Relaxed surfaces of Mn2Pd5Sn (Pbam)

Miller indices refer to the conventional cell with roughly a = 5.6 Å, b = 11.0 Å, c = 4.1 Å. A slab's termination, or an adsorbate's site, needn't be the most stable one. Unless it was free, the lattice is the bulk crystal's, which may come from another functional.

A (031) slab (16 Mn, 40 Pd and 8 Sn atoms, net moment 0.4 μB), relaxed in r2SCAN with the first 24 atoms held:
64
Lattice="5.5298 0 0 0 16.5024 0 0 0 24.9679" pbc="T T F"
Pd 0 8.809 10.584
Sn 2.765 8.809 10.584
Mn 4.471 6.256 10.807
Pd 1.617 6.428 11.001
Pd 0.304 3.887 11.236
Pd 3.069 3.941 11.297
Pd 4.382 1.399 11.532
Mn 1.706 1.571 11.726
Sn 0 15.521 11.949
Pd 2.765 15.521 11.949
Mn 3.824 12.969 12.172
Pd 1.148 13.141 12.366
Pd 2.46 10.6 12.602
Pd 5.225 10.653 12.662
Pd 3.913 8.112 12.898
Mn 1.059 8.284 13.092
Pd 0 5.731 13.315
Sn 2.765 5.731 13.315
Mn 4.471 3.179 13.538
Pd 1.617 3.351 13.732
Pd 0.304 0.81 13.967
Pd 3.069 0.863 14.027
Pd 4.382 14.824 14.263
Mn 1.706 14.996 14.457
Pd 2.448 0.1 7.34
Pd 5.213 0.134 7.362
Pd 3.885 14.236 7.546
Sn 2.727 11.857 7.673
Mn 1.081 14.406 7.671
Pd 5.525 11.856 7.924
Mn 4.494 9.316 8.117
Pd 1.634 9.519 8.32
Pd 0.298 6.965 8.579
Pd 3.078 7.03 8.625
Pd 4.387 4.57 8.851
Sn 5.511 2.173 9.031
Mn 1.684 4.678 8.973
Pd 2.719 2.144 9.253
Mn 3.804 16.057 9.488
Pd 1.126 16.256 9.705
Pd 2.434 13.63 9.883
Pd 5.204 13.716 9.966
Pd 3.874 11.192 10.133
Mn 1.048 11.356 10.332
Pd 2.761 12.427 14.648
Sn 0.006 12.437 14.66
Mn 3.819 9.886 14.926
Pd 1.105 10.045 15.135
Pd 2.448 7.509 15.294
Pd 5.211 7.584 15.37
Pd 3.853 5.004 15.656
Mn 1.011 5.165 15.856
Pd 5.483 2.644 15.972
Sn 2.751 2.611 16.186
Mn 4.439 0.082 16.286
Pd 1.621 0.202 16.406
Pd 0.308 14.231 16.625
Pd 3.057 14.287 16.669
Pd 4.397 11.752 16.921
Mn 1.729 11.947 17.124
Pd 2.788 9.41 17.337
Mn 3.864 6.888 17.513
Sn 5.507 9.441 17.625
Pd 1.151 7.075 17.656
